Relaxed structures: R32 Ni3S2(10-11) on Fm-3m ErSb(100)

5 cells of Ni3S2(10-11) on 4 of ErSb(100), with [11-2-3] along [011]; the film is strained by −3.3% and −4.2% in the plane and +4.1% along its normal. The learned potential PET-MAD placed the film on the substrate, for up to three pairs of terminations. DFT then relaxed up to 6 Å on each side of the interface, with the rest of the substrate held and the rest of the film rigid, and the same atoms of each slab alone.

The interface (16 Er, 45 Ni, 30 S and 16 Sb atoms), relaxed in r2SCAN+rVV10:
107
Lattice="8.6544 0 0 0 8.6544 0 0 0 35.84" pbc="T T F"
Sb 4.324 0.008 6.663
Sb 8.651 0.008 6.663
Sb 4.324 4.336 6.663
Sb 8.651 4.336 6.663
Er 2.159 2.173 6.928
Er 6.487 2.173 6.928
Er 2.159 6.5 6.928
Er 6.487 6.5 6.928
Er 4.326 0.006 9.84
Er 8.653 0.006 9.84
Er 4.326 4.334 9.84
Er 8.653 4.334 9.84
Sb 2.162 2.171 9.925
Sb 6.489 2.171 9.925
Sb 2.162 6.498 9.925
Sb 6.489 6.498 9.925
Sb 8.643 0.012 12.932
Er 6.479 2.18 12.898
Sb 4.316 4.346 12.944
Sb 8.636 4.342 12.926
Er 6.45 6.513 12.927
Sb 4.312 0.012 13.014
Er 2.184 2.174 12.968
Er 2.152 6.491 12.983
Sb 6.474 2.198 15.875
Er 8.641 0.063 16.011
Sb 2.171 2.242 16.006
Er 8.606 4.339 16.022
Sb 2.039 6.493 16.042
Sb 6.39 6.54 15.978
Er 4.28 4.367 16.12
Er 4.234 0.046 16.33
Ni 7.175 2.62 18.248
Ni 5.39 6.737 18.329
Ni 1.683 5.405 18.445
Ni 3.23 1.941 18.465
S 2.006 0.176 18.638
S 5.321 1.628 18.588
S 0.376 3.657 18.631
S 3.847 5.269 18.609
Ni 8.524 0.268 18.713
S 7.408 7.14 18.733
Ni 4.795 3.566 19.519
Ni 3.064 7.128 19.528
Ni 8.134 5.352 19.629
Ni 6.357 0.135 19.714
Ni 1.187 1.951 19.745
Ni 4.621 1.448 20.737
S 2.918 2.761 20.726
Ni 8.042 3.16 20.69
Ni 2.997 4.92 20.683
S 1.252 6.198 20.658
Ni 6.369 6.599 20.72
S 8.089 1.011 20.843
S 6.351 4.448 20.772
S 4.635 7.921 20.785
Ni 1.264 8.37 20.765
Ni 1.622 5.36 22.722
Ni 8.55 0.146 22.801
S 2.063 0.156 22.802
Ni 3.341 1.911 22.767
S 5.504 1.878 22.801
S 0.314 3.623 22.777
Ni 6.804 3.627 22.78
S 3.777 5.34 22.793
Ni 5.072 7.082 22.782
S 7.243 7.066 22.777
Ni 6.376 0.194 23.843
Ni 1.184 1.925 23.843
Ni 4.645 3.656 23.843
Ni 8.107 5.387 23.843
Ni 2.914 7.118 23.843
S 8.071 1.03 24.897
Ni 4.625 1.469 24.908
S 2.878 2.761 24.897
Ni 8.086 3.2 24.908
S 6.34 4.492 24.897
Ni 2.894 4.931 24.908
S 1.147 6.223 24.897
Ni 6.356 6.662 24.908
S 4.609 7.954 24.897
Ni 1.163 8.393 24.908
Ni 8.442 0.21 26.916
Ni 3.249 1.941 26.916
Ni 6.711 3.672 26.916
Ni 1.519 5.402 26.916
Ni 4.98 7.133 26.916
S 1.978 0.164 26.952
S 5.44 1.895 26.952
S 0.248 3.626 26.952
S 3.709 5.357 26.952
S 7.171 7.088 26.952
Ni 6.324 0.196 28.038
Ni 1.131 1.927 28.038
Ni 4.593 3.658 28.038
Ni 8.055 5.388 28.038
Ni 2.862 7.119 28.038
Ni 4.497 1.403 28.962
Ni 7.959 3.133 28.962
Ni 2.766 4.864 28.962
Ni 6.228 6.595 28.962
Ni 1.035 8.326 28.962
S 8.045 1.01 29.125
S 2.853 2.741 29.125
S 6.314 4.472 29.125
S 1.122 6.202 29.125
S 4.583 7.933 29.125

The strained slab of R32 Ni3S2(10-11) alone (45 Ni and 30 S atoms), relaxed in r2SCAN+rVV10:
75
Lattice="8.6544 0 0 0 8.6544 0 0 0 24" pbc="T T F"
S 1.99 0.147 6.695
S 5.452 1.878 6.696
S 0.259 3.609 6.695
S 3.721 5.34 6.694
S 7.183 7.071 6.694
Ni 8.537 0.053 6.878
Ni 3.344 1.785 6.877
Ni 6.805 3.516 6.878
Ni 1.613 5.246 6.878
Ni 5.075 6.976 6.877
Ni 6.348 0.195 7.801
Ni 1.155 1.926 7.801
Ni 4.616 3.657 7.801
Ni 8.078 5.388 7.801
Ni 2.886 7.118 7.801
S 8.063 1.024 8.889
Ni 4.645 1.47 8.929
S 2.87 2.755 8.89
Ni 8.106 3.201 8.929
S 6.332 4.486 8.89
Ni 2.913 4.932 8.93
S 1.14 6.217 8.89
Ni 6.375 6.662 8.93
S 4.602 7.948 8.89
Ni 1.183 8.394 8.929
Ni 8.479 0.182 10.931
Ni 3.287 1.913 10.931
Ni 6.749 3.643 10.931
Ni 1.556 5.375 10.931
Ni 5.018 7.105 10.931
S 1.993 0.168 10.955
S 5.455 1.899 10.955
S 0.262 3.629 10.955
S 3.724 5.36 10.955
S 7.186 7.091 10.955
Ni 6.315 0.212 12.007
Ni 1.122 1.943 12.007
Ni 4.584 3.674 12.007
Ni 8.046 5.405 12.007
Ni 2.853 7.136 12.007
S 8.009 1.048 13.061
Ni 4.563 1.488 13.072
S 2.816 2.779 13.061
Ni 8.025 3.219 13.072
S 6.278 4.51 13.061
Ni 2.832 4.949 13.072
S 1.086 6.241 13.061
Ni 6.294 6.68 13.072
S 4.547 7.972 13.061
Ni 1.101 8.411 13.072
S 1.917 0.183 15.116
Ni 8.38 0.228 15.081
S 5.379 1.914 15.116
Ni 3.188 1.959 15.081
S 0.186 3.644 15.116
Ni 6.65 3.69 15.081
Ni 1.457 5.421 15.081
S 3.648 5.375 15.116
S 7.109 7.106 15.116
Ni 4.919 7.152 15.081
Ni 6.262 0.214 16.202
Ni 1.069 1.945 16.202
Ni 4.531 3.676 16.202
Ni 7.993 5.407 16.202
Ni 2.8 7.138 16.202
Ni 4.435 1.421 17.126
Ni 7.897 3.152 17.126
Ni 2.704 4.882 17.126
Ni 6.166 6.613 17.126
Ni 0.974 8.344 17.126
S 7.984 1.028 17.289
S 2.791 2.759 17.289
S 6.253 4.49 17.289
S 1.06 6.221 17.289
S 4.522 7.952 17.289
